Relaxed structures from a DFT study of the reaction SiH2Cl2(g) → SiH2Cl* + Cl* (dissociative adsorption; the two halves go to facing atoms of two dimer rows) at whichever two nearby dimer atoms give the lowest path (bare Ge and bare Ge) on clean Si(001)-2×1, with its top two layers of Ge

They can include metastable forms and reference structures, such as a clean host or a free molecule. Learned potentials proposed many of the starting structures, and made any amorphous part.

A slab (Cl2Ge32H34Si81), relaxed in r2SCAN+rVV10 with the first 64 atoms held:
149
Lattice="15.3748 0 0 0 15.3748 0 0 0 27.5" pbc="T T F"
H 1.922 0.789 6
H 5.766 0.789 6
H 9.609 0.789 6
H 13.453 0.789 6
H 1.922 3.055 6
H 5.766 3.055 6
H 9.609 3.055 6
H 13.453 3.055 6
H 1.922 4.633 6
H 5.766 4.633 6
H 9.609 4.633 6
H 13.453 4.633 6
H 1.922 6.899 6
H 5.766 6.899 6
H 9.609 6.899 6
H 13.453 6.899 6
H 1.922 8.476 6
H 5.766 8.476 6
H 9.609 8.476 6
H 13.453 8.476 6
H 1.922 10.742 6
H 5.766 10.742 6
H 9.609 10.742 6
H 13.453 10.742 6
H 1.922 12.32 6
H 5.766 12.32 6
H 9.609 12.32 6
H 13.453 12.32 6
H 1.922 14.586 6
H 5.766 14.586 6
H 9.609 14.586 6
H 13.453 14.586 6
Si 1.922 1.922 6.968
Si 5.766 1.922 6.968
Si 9.609 1.922 6.968
Si 13.453 1.922 6.968
Si 1.922 5.766 6.968
Si 5.766 5.766 6.968
Si 9.609 5.766 6.968
Si 13.453 5.766 6.968
Si 1.922 9.609 6.968
Si 5.766 9.609 6.968
Si 9.609 9.609 6.968
Si 13.453 9.609 6.968
Si 1.922 13.453 6.968
Si 5.766 13.453 6.968
Si 9.609 13.453 6.968
Si 13.453 13.453 6.968
Si 0 1.922 8.327
Si 3.844 1.922 8.327
Si 7.687 1.922 8.327
Si 11.531 1.922 8.327
Si 0 5.766 8.327
Si 3.844 5.766 8.327
Si 7.687 5.766 8.327
Si 11.531 5.766 8.327
Si 0 9.609 8.327
Si 3.844 9.609 8.327
Si 7.687 9.609 8.327
Si 11.531 9.609 8.327
Si 0 13.453 8.327
Si 3.844 13.453 8.327
Si 7.687 13.453 8.327
Si 11.531 13.453 8.327
Si 3.883 -0.001 9.692
Si 7.674 0 9.679
Si 11.566 -0.001 9.692
Si 15.357 -0.001 9.687
Si 3.858 3.844 9.684
Si 7.653 3.845 9.689
Si 11.55 3.842 9.674
Si 15.336 3.845 9.691
Si 3.88 7.688 9.691
Si 7.661 7.685 9.668
Si 11.565 7.687 9.685
Si 15.358 7.689 9.685
Si 3.857 11.53 9.685
Si 7.654 11.532 9.685
Si 11.556 11.533 9.673
Si 15.337 11.531 9.693
Si 9.602 7.694 10.949
Si 1.911 3.845 10.983
Si 9.61 3.855 10.969
Si 1.931 7.689 10.983
Si 1.911 11.528 10.986
Si 9.613 11.528 10.955
Si 1.932 15.371 10.982
Si 9.614 15.362 10.98
Si 13.426 3.848 11.113
Si 5.75 3.851 11.113
Si 5.788 7.691 11.111
Si 13.466 7.696 11.111
Si 5.751 11.526 11.107
Si 13.432 11.53 11.118
Si 5.795 15.371 11.112
Si 13.466 15.364 11.122
Si 1.919 1.92 12.309
Si 9.606 1.926 12.284
Si 1.917 5.767 12.313
Si 9.588 5.782 12.277
Si 1.922 9.607 12.322
Si 9.605 9.608 12.259
Si 9.644 13.436 12.296
Si 1.927 13.452 12.317
Si 5.761 1.925 12.499
Si 13.454 1.923 12.501
Si 5.766 5.772 12.514
Si 13.438 5.774 12.503
Si 5.787 9.611 12.513
Si 13.429 9.609 12.52
Si 5.788 13.445 12.502
Si 13.446 13.445 12.53
Ge 3.786 1.788 13.849
Ge 11.458 1.788 13.832
Ge 7.752 2.067 13.832
Ge 0.044 5.638 13.845
Ge 7.775 5.717 13.817
Ge 11.438 5.97 13.819
Ge 3.805 9.466 13.848
Ge 11.403 9.516 13.798
Ge 7.803 9.72 13.801
Ge 7.785 13.23 13.819
Ge 3.806 13.588 13.842
Ge 0.054 2.053 13.852
Ge 3.786 5.911 13.855
Ge 0.044 9.751 13.853
Ge 0.06 13.308 13.86
Ge 11.444 13.465 13.856
Ge 2.865 3.85 14.686
Ge 10.457 3.871 14.69
Ge 0.971 7.694 14.687
Ge 2.892 11.527 14.675
Ge 8.754 15.344 14.678
Ge 0.977 15.368 14.693
Ge 8.555 7.713 15.119
Ge 10.742 11.487 15.192
Ge 0.498 3.849 15.54
Ge 3.347 15.371 15.541
Ge 8.141 3.888 15.578
Ge 3.34 7.692 15.556
Ge 11.032 7.733 15.614
Ge 0.535 11.526 15.55
Ge 8.244 11.48 15.632
Ge 11.063 15.344 15.566
H 13.208 10.27 16.87
Cl 7.394 7.712 16.988
Si 12.136 11.267 17.125
Cl 13.093 13.054 17.556
H 11.382 10.877 18.34

A slab (Cl2Ge32H36Si81), relaxed in r2SCAN+rVV10 with the first 64 atoms held:
151
Lattice="15.3748 0 0 0 15.3748 0 0 0 27.5" pbc="T T F"
H 1.922 0.789 6
H 5.766 0.789 6
H 9.609 0.789 6
H 13.453 0.789 6
H 1.922 3.055 6
H 5.766 3.055 6
H 9.609 3.055 6
H 13.453 3.055 6
H 1.922 4.633 6
H 5.766 4.633 6
H 9.609 4.633 6
H 13.453 4.633 6
H 1.922 6.899 6
H 5.766 6.899 6
H 9.609 6.899 6
H 13.453 6.899 6
H 1.922 8.476 6
H 5.766 8.476 6
H 9.609 8.476 6
H 13.453 8.476 6
H 1.922 10.742 6
H 5.766 10.742 6
H 9.609 10.742 6
H 13.453 10.742 6
H 1.922 12.32 6
H 5.766 12.32 6
H 9.609 12.32 6
H 13.453 12.32 6
H 1.922 14.586 6
H 5.766 14.586 6
H 9.609 14.586 6
H 13.453 14.586 6
Si 1.922 1.922 6.968
Si 5.766 1.922 6.968
Si 9.609 1.922 6.968
Si 13.453 1.922 6.968
Si 1.922 5.766 6.968
Si 5.766 5.766 6.968
Si 9.609 5.766 6.968
Si 13.453 5.766 6.968
Si 1.922 9.609 6.968
Si 5.766 9.609 6.968
Si 9.609 9.609 6.968
Si 13.453 9.609 6.968
Si 1.922 13.453 6.968
Si 5.766 13.453 6.968
Si 9.609 13.453 6.968
Si 13.453 13.453 6.968
Si 0 1.922 8.327
Si 3.844 1.922 8.327
Si 7.687 1.922 8.327
Si 11.531 1.922 8.327
Si 0 5.766 8.327
Si 3.844 5.766 8.327
Si 7.687 5.766 8.327
Si 11.531 5.766 8.327
Si 0 9.609 8.327
Si 3.844 9.609 8.327
Si 7.687 9.609 8.327
Si 11.531 9.609 8.327
Si 0 13.453 8.327
Si 3.844 13.453 8.327
Si 7.687 13.453 8.327
Si 11.531 13.453 8.327
Si 3.877 0.001 9.687
Si 7.674 0.003 9.68
Si 11.568 0.001 9.69
Si 15.355 -0.001 9.686
Si 3.859 3.844 9.683
Si 7.649 3.843 9.688
Si 11.544 3.841 9.679
Si 15.341 3.842 9.685
Si 3.882 7.686 9.688
Si 7.669 7.686 9.677
Si 11.565 7.687 9.686
Si 15.36 7.687 9.684
Si 3.856 11.532 9.683
Si 7.654 11.532 9.684
Si 11.553 11.532 9.677
Si 15.339 11.532 9.688
Si 9.618 0.004 10.981
Si 1.912 3.843 10.98
Si 9.599 3.842 10.978
Si 1.934 7.685 10.979
Si 9.614 7.687 10.971
Si 1.911 11.531 10.984
Si 9.606 11.533 10.966
Si 1.929 15.372 10.981
Si 5.784 0.006 11.102
Si 5.746 3.846 11.112
Si 13.436 3.835 11.1
Si 5.786 7.682 11.11
Si 13.466 7.691 11.109
Si 5.75 11.532 11.102
Si 13.438 11.539 11.111
Si 13.468 15.368 11.12
Si 1.919 1.92 12.309
Si 9.603 1.925 12.32
Si 1.925 5.764 12.312
Si 9.582 5.764 12.292
Si 1.927 9.605 12.31
Si 9.614 9.612 12.279
Si 1.918 13.453 12.317
Si 9.643 13.453 12.29
Si 5.761 1.923 12.494
Si 13.452 1.922 12.496
Si 5.774 5.762 12.504
Si 13.472 5.758 12.476
Si 5.76 9.613 12.484
Si 13.463 9.613 12.492
Si 5.753 13.457 12.479
Si 13.439 13.451 12.518
Ge 3.787 1.789 13.844
Ge 0.052 2.05 13.846
Ge 0.056 5.624 13.847
Ge 7.763 5.639 13.836
Ge 11.477 5.781 13.786
Ge 3.796 5.904 13.848
Ge 3.798 9.469 13.845
Ge 7.764 9.641 13.78
Ge 11.455 9.623 13.786
Ge 0.059 9.744 13.845
Ge 7.754 13.434 13.782
Ge 3.793 13.593 13.847
Ge 11.444 13.553 13.847
Ge 11.478 1.782 13.854
Ge 7.727 2.076 13.86
Ge 0.048 13.307 13.857
Ge 8.713 0.058 14.705
Ge 2.874 3.848 14.682
Ge 10.498 3.795 14.722
Ge 0.975 7.684 14.678
Ge 2.883 11.528 14.671
Ge 0.964 15.365 14.689
Ge 8.363 7.661 15.023
Ge 10.842 7.697 15.112
Ge 8.413 11.537 15.13
Ge 10.892 11.561 15.122
Ge 3.337 0.004 15.538
Ge 0.505 3.837 15.536
Ge 3.345 7.687 15.542
Ge 0.525 11.521 15.544
Ge 11.075 15.358 15.537
Ge 8.128 3.867 15.556
H 11.4 7.669 16.54
H 7.793 11.557 16.533
Cl 7.557 7.734 17.058
Si 11.866 11.421 17.288
H 12.667 10.176 17.403
Cl 13.154 13.009 17.586
H 10.853 11.455 18.367

A slab (Cl2Ge32H34Si81), relaxed in r2SCAN+rVV10 with the first 64 atoms held:
149
Lattice="15.3748 0 0 0 15.3748 0 0 0 27.5" pbc="T T F"
H 1.922 0.789 6
H 5.766 0.789 6
H 9.609 0.789 6
H 13.453 0.789 6
H 1.922 3.055 6
H 5.766 3.055 6
H 9.609 3.055 6
H 13.453 3.055 6
H 1.922 4.633 6
H 5.766 4.633 6
H 9.609 4.633 6
H 13.453 4.633 6
H 1.922 6.899 6
H 5.766 6.899 6
H 9.609 6.899 6
H 13.453 6.899 6
H 1.922 8.476 6
H 5.766 8.476 6
H 9.609 8.476 6
H 13.453 8.476 6
H 1.922 10.742 6
H 5.766 10.742 6
H 9.609 10.742 6
H 13.453 10.742 6
H 1.922 12.32 6
H 5.766 12.32 6
H 9.609 12.32 6
H 13.453 12.32 6
H 1.922 14.586 6
H 5.766 14.586 6
H 9.609 14.586 6
H 13.453 14.586 6
Si 1.922 1.922 6.968
Si 5.766 1.922 6.968
Si 9.609 1.922 6.968
Si 13.453 1.922 6.968
Si 1.922 5.766 6.968
Si 5.766 5.766 6.968
Si 9.609 5.766 6.968
Si 13.453 5.766 6.968
Si 1.922 9.609 6.968
Si 5.766 9.609 6.968
Si 9.609 9.609 6.968
Si 13.453 9.609 6.968
Si 1.922 13.453 6.968
Si 5.766 13.453 6.968
Si 9.609 13.453 6.968
Si 13.453 13.453 6.968
Si 0 1.922 8.327
Si 3.844 1.922 8.327
Si 7.687 1.922 8.327
Si 11.531 1.922 8.327
Si 0 5.766 8.327
Si 3.844 5.766 8.327
Si 7.687 5.766 8.327
Si 11.531 5.766 8.327
Si 0 9.609 8.327
Si 3.844 9.609 8.327
Si 7.687 9.609 8.327
Si 11.531 9.609 8.327
Si 0 13.453 8.327
Si 3.844 13.453 8.327
Si 7.687 13.453 8.327
Si 11.531 13.453 8.327
Si 3.872 0.002 9.682
Si 7.671 -0.001 9.679
Si 11.568 -0.001 9.689
Si 15.359 0.001 9.679
Si 3.86 3.845 9.687
Si 7.652 3.844 9.694
Si 11.54 3.839 9.686
Si 15.335 3.845 9.688
Si 3.876 7.685 9.685
Si 7.666 7.686 9.678
Si 11.566 7.689 9.69
Si 15.36 7.686 9.68
Si 3.858 11.532 9.68
Si 7.663 11.532 9.685
Si 11.562 11.532 9.674
Si 15.341 11.532 9.688
Si 1.928 0.001 10.979
Si 9.612 0 10.982
Si 1.909 3.848 10.982
Si 9.597 3.846 10.993
Si 1.932 7.685 10.98
Si 9.605 7.672 10.976
Si 1.915 11.53 10.983
Si 9.619 11.519 10.967
Si 5.778 0.017 11.094
Si 13.475 0.003 11.108
Si 13.43 3.847 11.108
Si 5.749 3.857 11.119
Si 5.778 7.672 11.103
Si 13.475 7.682 11.106
Si 5.757 11.529 11.096
Si 13.442 11.528 11.113
Si 1.915 1.923 12.307
Si 9.603 1.915 12.326
Si 1.922 5.767 12.319
Si 9.596 5.764 12.322
Si 1.924 9.606 12.311
Si 9.653 9.606 12.29
Si 9.691 13.436 12.292
Si 1.928 13.455 12.31
Si 5.757 1.927 12.494
Si 13.451 1.925 12.49
Si 5.785 5.771 12.522
Si 13.437 5.763 12.497
Si 5.738 9.609 12.469
Si 13.449 9.598 12.487
Si 5.729 13.461 12.457
Si 13.468 13.46 12.49
Ge 3.781 1.8 13.841
Ge 11.478 1.829 13.848
Ge 0.047 2.054 13.845
Ge 0.041 5.626 13.844
Ge 7.733 9.503 13.774
Ge 11.471 9.452 13.821
Ge 0.049 9.731 13.834
Ge 0.06 13.312 13.846
Ge 7.732 13.522 13.76
Ge 11.505 13.588 13.849
Ge 7.715 2.116 13.867
Ge 7.777 5.693 13.854
Ge 3.798 5.915 13.854
Ge 11.471 5.943 13.851
Ge 3.79 9.465 13.852
Ge 3.789 13.6 13.854
Ge 8.764 0.123 14.7
Ge 2.868 3.86 14.682
Ge 10.538 3.883 14.684
Ge 0.966 7.678 14.684
Ge 2.879 11.53 14.675
Ge 8.625 11.516 14.69
Ge 0.966 15.372 14.685
Ge 8.559 7.637 15.103
Ge 11.079 11.518 15.05
Ge 3.338 0.017 15.539
Ge 11.116 0.017 15.539
Ge 0.5 3.842 15.533
Ge 8.173 3.897 15.54
Ge 0.512 11.518 15.527
Ge 3.338 7.688 15.555
Ge 11.076 7.713 15.57
Cl 7.417 7.756 16.99
Si 11.832 11.322 17.305
H 12.797 10.199 17.364
Cl 12.857 13.035 17.83
H 10.743 11.113 18.286

A slab (Cl2Ge32H34Si81), relaxed in r2SCAN+rVV10 with the first 64 atoms held:
149
Lattice="15.3748 0 0 0 15.3748 0 0 0 27.5" pbc="T T F"
H 1.922 0.789 6
H 5.766 0.789 6
H 9.609 0.789 6
H 13.453 0.789 6
H 1.922 3.055 6
H 5.766 3.055 6
H 9.609 3.055 6
H 13.453 3.055 6
H 1.922 4.633 6
H 5.766 4.633 6
H 9.609 4.633 6
H 13.453 4.633 6
H 1.922 6.899 6
H 5.766 6.899 6
H 9.609 6.899 6
H 13.453 6.899 6
H 1.922 8.476 6
H 5.766 8.476 6
H 9.609 8.476 6
H 13.453 8.476 6
H 1.922 10.742 6
H 5.766 10.742 6
H 9.609 10.742 6
H 13.453 10.742 6
H 1.922 12.32 6
H 5.766 12.32 6
H 9.609 12.32 6
H 13.453 12.32 6
H 1.922 14.586 6
H 5.766 14.586 6
H 9.609 14.586 6
H 13.453 14.586 6
Si 1.922 1.922 6.968
Si 5.766 1.922 6.968
Si 9.609 1.922 6.968
Si 13.453 1.922 6.968
Si 1.922 5.766 6.968
Si 5.766 5.766 6.968
Si 9.609 5.766 6.968
Si 13.453 5.766 6.968
Si 1.922 9.609 6.968
Si 5.766 9.609 6.968
Si 9.609 9.609 6.968
Si 13.453 9.609 6.968
Si 1.922 13.453 6.968
Si 5.766 13.453 6.968
Si 9.609 13.453 6.968
Si 13.453 13.453 6.968
Si 0 1.922 8.327
Si 3.844 1.922 8.327
Si 7.687 1.922 8.327
Si 11.531 1.922 8.327
Si 0 5.766 8.327
Si 3.844 5.766 8.327
Si 7.687 5.766 8.327
Si 11.531 5.766 8.327
Si 0 9.609 8.327
Si 3.844 9.609 8.327
Si 7.687 9.609 8.327
Si 11.531 9.609 8.327
Si 0 13.453 8.327
Si 3.844 13.453 8.327
Si 7.687 13.453 8.327
Si 11.531 13.453 8.327
Si 3.877 0.001 9.686
Si 7.675 0.002 9.681
Si 11.568 0.001 9.69
Si 15.358 0 9.684
Si 3.857 3.843 9.681
Si 7.649 3.844 9.688
Si 11.544 3.841 9.68
Si 15.341 3.842 9.685
Si 3.882 7.686 9.687
Si 7.671 7.686 9.68
Si 11.565 7.687 9.687
Si 15.361 7.687 9.681
Si 3.855 11.532 9.681
Si 7.656 11.531 9.687
Si 11.551 11.532 9.68
Si 15.34 11.533 9.687
Si 9.618 0.002 10.983
Si 1.911 3.843 10.98
Si 9.599 3.844 10.979
Si 1.934 7.685 10.979
Si 9.615 7.687 10.979
Si 1.911 11.532 10.983
Si 9.607 11.531 10.978
Si 1.93 15.372 10.981
Si 5.784 0.007 11.101
Si 5.743 3.846 11.108
Si 13.436 3.836 11.1
Si 5.785 7.68 11.109
Si 13.47 7.687 11.104
Si 5.748 11.533 11.099
Si 13.439 11.541 11.11
Si 13.471 15.37 11.115
Si 1.919 1.92 12.308
Si 9.603 1.926 12.318
Si 1.922 5.764 12.312
Si 9.573 5.767 12.301
Si 1.927 9.606 12.309
Si 9.609 9.609 12.298
Si 1.919 13.453 12.318
Si 9.651 13.452 12.3
Si 5.76 1.924 12.492
Si 13.453 1.922 12.494
Si 5.768 5.759 12.502
Si 13.47 5.757 12.476
Si 5.751 9.615 12.479
Si 13.47 9.609 12.481
Si 5.75 13.458 12.476
Si 13.446 13.456 12.513
Ge 3.787 1.789 13.843
Ge 0.052 2.047 13.845
Ge 0.052 5.621 13.847
Ge 7.751 5.628 13.836
Ge 11.481 5.803 13.794
Ge 3.792 5.904 13.848
Ge 3.796 9.467 13.844
Ge 7.742 9.645 13.789
Ge 11.476 9.614 13.789
Ge 0.059 9.738 13.84
Ge 7.746 13.426 13.787
Ge 3.793 13.595 13.848
Ge 11.46 13.572 13.849
Ge 11.48 1.785 13.85
Ge 7.726 2.081 13.855
Ge 0.048 13.306 13.857
Ge 8.705 0.058 14.692
Ge 2.871 3.847 14.681
Ge 10.503 3.803 14.707
Ge 0.972 7.68 14.678
Ge 2.886 11.529 14.671
Ge 0.966 15.363 14.689
Ge 8.336 7.656 15.022
Ge 10.932 11.567 15.107
Ge 10.841 7.705 15.155
Ge 8.426 11.536 15.151
Ge 3.338 0.006 15.538
Ge 0.503 3.834 15.536
Ge 3.341 7.687 15.544
Ge 0.524 11.517 15.537
Ge 11.064 15.37 15.537
Ge 8.136 3.863 15.556
Cl 7.465 7.715 17.031
Si 11.896 11.429 17.279
H 12.721 10.2 17.387
Cl 13.15 13.041 17.602
H 10.876 11.441 18.352
